Relaxed structures: P6/mmm SrPd5(0001) on Fddd TiSi2(001)

3 cells of SrPd5(0001) on 4 of TiSi2(001), with [01-10] along [110]; the film is strained by +2.4% and +1.8% in the plane and −1.6% along its normal. The learned potential PET-MAD placed the film on the substrate, for up to three pairs of terminations. DFT then relaxed up to 6 Å on each side of the interface, with the rest of the substrate held and the rest of the film rigid, and the same atoms of each slab alone.

The interface (45 Pd, 48 Si, 9 Sr and 24 Ti atoms), relaxed in r2SCAN+rVV10:
126
Lattice="9.513 0 0 4.7149 8.2623 0 0 0 38.4" pbc="T T F"
Ti 7.11 4.13 7.544
Ti 11.866 4.13 7.544
Ti 9.467 8.261 7.544
Ti 14.224 8.261 7.544
Si 2.381 1.488 7.567
Si 7.138 1.488 7.567
Si 4.732 2.642 7.569
Si 9.489 2.642 7.569
Si 4.739 5.619 7.567
Si 9.495 5.619 7.567
Si 7.09 6.773 7.569
Si 11.846 6.773 7.569
Ti 2.377 -0.001 9.648
Ti 7.134 -0.001 9.648
Ti 4.735 4.131 9.648
Ti 9.491 4.131 9.648
Si 4.777 1.376 9.675
Si 9.534 1.376 9.675
Si 2.334 2.752 9.674
Si 7.091 2.752 9.674
Si 7.135 5.507 9.675
Si 11.891 5.507 9.675
Si 4.692 6.883 9.674
Si 9.448 6.883 9.674
Si 1.158 0.661 11.78
Si 5.915 0.661 11.78
Ti 3.556 2.065 11.783
Ti 8.313 2.065 11.783
Si 5.951 3.47 11.78
Si 10.708 3.47 11.78
Si 3.515 4.792 11.78
Si 8.272 4.792 11.78
Ti 5.913 6.197 11.783
Ti 10.67 6.197 11.783
Si 8.309 7.601 11.78
Si 13.065 7.601 11.78
Si 3.526 0.66 13.892
Si 8.271 0.664 13.906
Ti 5.934 2.067 13.909
Ti 10.683 2.066 13.882
Si 3.583 3.461 13.908
Si 8.339 3.468 13.906
Si 5.886 4.796 13.904
Si 10.639 4.794 13.91
Ti 8.3 6.192 13.891
Ti 13.041 6.196 13.902
Si 5.934 7.598 13.893
Si 10.699 7.597 13.913
Si 2.407 1.437 15.982
Si 9.458 2.726 16.014
Ti 7.108 4.127 16.042
Ti 11.868 4.133 16.042
Si 4.745 5.525 16.022
Si 9.503 5.516 16.05
Si 7.06 6.83 15.983
Ti 9.457 8.259 16.041
Ti 14.225 8.26 16.027
Si 7.147 1.383 16.056
Si 4.715 2.742 16.061
Si 11.829 6.868 16.058
Ti 7.117 8.259 18.039
Si 9.438 6.889 18.148
Si 4.765 1.382 18.161
Si 9.67 1.404 18.164
Si 2.3 2.718 18.214
Si 7.156 2.761 18.176
Ti 9.515 4.081 18.171
Ti 4.761 4.167 18.176
Si 11.93 5.51 18.179
Si 7.032 5.58 18.212
Si 4.876 6.859 18.176
Ti 11.862 8.254 18.186
Pd 8.25 1.555 20.015
Pd 10.387 5.792 20.004
Pd 12.98 6.782 20.047
Pd 3.248 1.387 20.068
Pd 5.657 2.545 20.051
Pd 3.024 4.038 20.148
Pd 7.806 4.312 20.126
Pd 7.97 6.96 20.117
Pd 0.942 0.043 20.188
Pd 8.665 0.038 22.265
Pd 2.564 0.065 22.326
Pd 4.125 2.789 22.294
Pd 7.221 2.775 22.287
Pd 8.907 5.493 22.294
Pd 11.906 5.597 22.289
Sr 5.628 0.041 22.418
Sr 10.41 2.753 22.42
Sr 5.631 5.574 22.424
Pd 0.893 0.036 24.432
Pd 3.275 1.421 24.478
Pd 8.036 1.418 24.473
Pd 5.652 2.783 24.48
Pd 3.261 4.171 24.454
Pd 8.012 4.171 24.464
Pd 10.392 5.552 24.497
Pd 7.998 6.913 24.464
Pd 12.764 6.92 24.472
Sr 5.66 0.038 26.524
Sr 10.403 2.792 26.524
Sr 5.633 5.546 26.524
Pd 2.49 0.036 26.615
Pd 8.832 0.041 26.615
Pd 4.061 2.795 26.615
Pd 7.232 2.791 26.615
Pd 8.804 5.549 26.615
Pd 11.975 5.545 26.615
Pd 0.906 0.037 28.752
Pd 3.279 1.415 28.75
Pd 8.034 1.416 28.754
Pd 5.648 2.791 28.752
Pd 3.264 4.17 28.754
Pd 8.021 4.169 28.75
Pd 10.391 5.545 28.752
Pd 8.007 6.924 28.754
Pd 12.764 6.923 28.75
Sr 5.66 0.041 30.587
Sr 10.402 2.795 30.587
Sr 5.632 5.549 30.587
Pd 2.487 0.049 30.926
Pd 8.833 0.035 30.925
Pd 4.063 2.789 30.925
Pd 7.229 2.803 30.926
Pd 8.805 5.543 30.925
Pd 11.972 5.557 30.926

The strained slab of P6/mmm SrPd5(0001) alone (45 Pd and 9 Sr atoms), relaxed in r2SCAN+rVV10:
54
Lattice="9.513 0 0 4.7149 8.2623 0 0 0 24" pbc="T T F"
Pd 8.024 1.407 6.643
Pd 3.254 4.161 6.643
Pd 7.997 6.915 6.643
Pd 0.895 0.028 6.655
Pd 3.265 1.407 6.655
Pd 5.638 2.782 6.655
Pd 8.008 4.161 6.655
Pd 10.38 5.536 6.655
Pd 12.75 6.915 6.655
Sr 5.652 0.028 8.594
Sr 10.394 2.782 8.594
Sr 5.624 5.537 8.594
Pd 2.487 0.018 8.797
Pd 8.817 0.037 8.797
Pd 4.046 2.791 8.797
Pd 7.23 2.772 8.797
Pd 8.789 5.545 8.797
Pd 11.972 5.526 8.797
Pd 0.895 0.028 10.907
Pd 3.266 1.404 10.908
Pd 8.022 1.404 10.922
Pd 5.638 2.782 10.907
Pd 3.252 4.159 10.922
Pd 8.009 4.159 10.908
Pd 10.38 5.536 10.907
Pd 7.995 6.913 10.922
Pd 12.752 6.913 10.908
Sr 5.651 0.026 12.965
Sr 10.394 2.78 12.965
Sr 5.623 5.534 12.965
Pd 2.48 0.025 13.056
Pd 8.822 0.029 13.056
Pd 4.052 2.783 13.056
Pd 7.223 2.779 13.056
Pd 8.795 5.537 13.056
Pd 11.966 5.533 13.056
Pd 0.896 0.025 15.193
Pd 3.27 1.403 15.192
Pd 8.025 1.404 15.196
Pd 5.639 2.779 15.193
Pd 3.255 4.159 15.196
Pd 8.012 4.157 15.192
Pd 10.382 5.533 15.193
Pd 7.997 6.913 15.196
Pd 12.755 6.911 15.192
Sr 5.651 0.029 17.029
Sr 10.393 2.783 17.029
Sr 5.623 5.537 17.029
Pd 2.477 0.037 17.367
Pd 8.824 0.023 17.366
Pd 4.053 2.777 17.366
Pd 7.22 2.791 17.367
Pd 8.796 5.531 17.366
Pd 11.963 5.545 17.367

The interface (45 Pd, 48 Si, 9 Sr and 24 Ti atoms), relaxed in r2SCAN+rVV10:
126
Lattice="9.513 0 0 4.7149 8.2623 0 0 0 38.4" pbc="T T F"
Si 2.381 1.488 7.508
Si 7.138 1.488 7.508
Si 4.732 2.642 7.509
Si 9.489 2.642 7.509
Ti 7.11 4.13 7.485
Ti 11.866 4.13 7.485
Si 4.739 5.619 7.508
Si 9.495 5.619 7.508
Si 7.09 6.773 7.509
Si 11.846 6.773 7.509
Ti 9.467 8.261 7.485
Ti 14.224 8.261 7.485
Ti 2.377 -0.001 9.588
Ti 7.134 -0.001 9.588
Si 4.777 1.376 9.616
Si 9.534 1.376 9.616
Si 2.334 2.752 9.615
Si 7.091 2.752 9.615
Ti 4.735 4.131 9.588
Ti 9.491 4.131 9.588
Si 7.135 5.507 9.616
Si 11.891 5.507 9.616
Si 4.692 6.883 9.615
Si 9.448 6.883 9.615
Si 1.158 0.661 11.721
Si 5.915 0.661 11.721
Ti 3.556 2.065 11.723
Ti 8.313 2.065 11.723
Si 5.951 3.47 11.721
Si 10.708 3.47 11.721
Si 3.515 4.792 11.721
Si 8.272 4.792 11.721
Ti 5.913 6.197 11.723
Ti 10.67 6.197 11.723
Si 8.309 7.601 11.721
Si 13.065 7.601 11.721
Si 8.317 0.654 13.83
Ti 5.928 2.065 13.82
Si 3.598 3.467 13.829
Si 8.348 3.456 13.84
Si 5.871 4.795 13.829
Si 10.635 4.806 13.84
Ti 3.542 6.197 13.82
Si 10.666 7.608 13.83
Si 3.516 0.662 13.868
Ti 1.192 2.067 13.855
Ti 8.277 6.194 13.855
Si 5.954 7.6 13.868
Si 7.159 1.366 15.888
Ti 2.352 4.093 15.93
Ti 7.117 4.169 15.929
Si 11.824 6.896 15.888
Ti 0.008 0.002 16.02
Si 2.407 1.401 16.035
Si 4.715 2.727 15.967
Si 9.47 2.723 15.989
Si 4.754 5.534 15.966
Si 9.513 5.538 15.989
Si 7.062 6.861 16.036
Ti 9.461 8.26 16.02
Si 7.12 2.67 17.87
Si 11.862 5.592 17.869
Ti 2.377 0 18.121
Ti 7.133 0 18.087
Si 2.335 2.792 18.149
Ti 4.735 4.131 18.1
Ti 9.491 4.131 18.111
Si 7.135 5.468 18.149
Si 4.899 1.401 18.212
Si 9.383 1.406 18.212
Si 4.57 6.861 18.212
Si 9.598 6.855 18.212
Pd 3.804 2.494 20.023
Pd 5.665 5.768 20.023
Pd 8.913 0.001 20.146
Pd 10.417 2.522 20.057
Pd 8.567 5.738 20.058
Pd 10.069 8.26 20.146
Sr 7.12 2.735 20.864
Sr 11.862 5.526 20.864
Sr 7.092 8.261 21.376
Pd 4.735 4.13 22.179
Pd 9.491 4.13 22.218
Pd 11.849 8.261 22.306
Pd 4.782 1.407 22.448
Pd 9.474 1.404 22.441
Pd 2.364 2.809 22.405
Pd 7.106 5.45 22.405
Pd 4.688 6.852 22.447
Pd 9.509 6.856 22.441
Pd 3.972 2.832 24.541
Pd 10.27 2.819 24.548
Pd 5.497 5.428 24.541
Pd 8.713 5.441 24.548
Pd 8.661 0.004 24.564
Pd 10.323 8.256 24.564
Sr 7.121 2.747 24.771
Sr 11.862 5.511 24.771
Sr 7.093 8.26 24.958
Pd 4.747 1.375 26.726
Pd 9.507 1.376 26.727
Pd 2.364 2.75 26.727
Pd 4.737 4.13 26.727
Pd 9.489 4.129 26.726
Pd 7.107 5.504 26.727
Pd 4.719 6.883 26.726
Pd 9.479 6.884 26.727
Pd 11.849 8.258 26.727
Pd 5.551 0.002 28.851
Pd 8.722 0.004 28.851
Pd 3.952 2.758 28.851
Pd 10.294 2.756 28.851
Pd 5.524 5.51 28.851
Pd 8.695 5.512 28.851
Sr 2.38 0.003 28.971
Sr 7.123 2.757 28.971
Sr 11.865 5.511 28.971
Pd 7.132 0.005 31.006
Pd 4.744 1.379 31.001
Pd 9.507 1.38 31.007
Pd 2.362 2.759 31.006
Pd 4.737 4.134 31.007
Pd 9.486 4.134 31.001
Pd 7.104 5.513 31.006
Pd 4.716 6.888 31.001
Pd 9.479 6.889 31.007

The strained slab of P6/mmm SrPd5(0001) alone (45 Pd and 9 Sr atoms), relaxed in r2SCAN+rVV10:
54
Lattice="9.513 0 0 4.7149 8.2623 0 0 0 24" pbc="T T F"
Pd 8.717 0.004 6.608
Pd 3.943 2.76 6.608
Pd 10.299 2.752 6.609
Pd 5.528 5.501 6.608
Pd 8.69 5.51 6.609
Pd 10.269 8.255 6.608
Sr 7.121 2.752 6.995
Sr 11.865 5.508 6.997
Sr 7.094 8.261 6.996
Pd 4.75 1.375 8.802
Pd 9.507 1.376 8.798
Pd 2.365 2.752 8.801
Pd 4.737 4.129 8.799
Pd 9.493 4.13 8.805
Pd 7.108 5.506 8.8
Pd 4.723 6.884 8.803
Pd 9.479 6.883 8.799
Pd 11.85 8.261 8.799
Pd 8.719 0.001 10.94
Pd 10.294 2.748 10.941
Pd 3.95 2.755 10.941
Pd 5.523 5.503 10.941
Pd 8.691 5.509 10.941
Pd 10.266 8.258 10.94
Sr 7.121 2.752 11.05
Sr 7.093 8.259 11.05
Sr 11.863 5.506 11.051
Pd 4.747 1.373 13.085
Pd 9.508 1.374 13.086
Pd 2.365 2.748 13.086
Pd 4.737 4.128 13.086
Pd 9.49 4.128 13.085
Pd 7.107 5.502 13.086
Pd 4.72 6.882 13.085
Pd 9.48 6.882 13.086
Pd 11.85 8.256 13.086
Pd 5.552 0 15.21
Pd 8.723 0.002 15.21
Pd 3.953 2.756 15.21
Pd 10.295 2.754 15.21
Pd 5.524 5.508 15.21
Pd 8.695 5.51 15.21
Sr 2.381 0.001 15.329
Sr 7.123 2.755 15.329
Sr 11.866 5.509 15.329
Pd 7.133 0.004 17.365
Pd 4.745 1.378 17.36
Pd 9.508 1.379 17.366
Pd 2.362 2.758 17.365
Pd 4.737 4.133 17.366
Pd 9.487 4.132 17.36
Pd 7.105 5.512 17.365
Pd 4.717 6.886 17.36
Pd 9.48 6.887 17.366
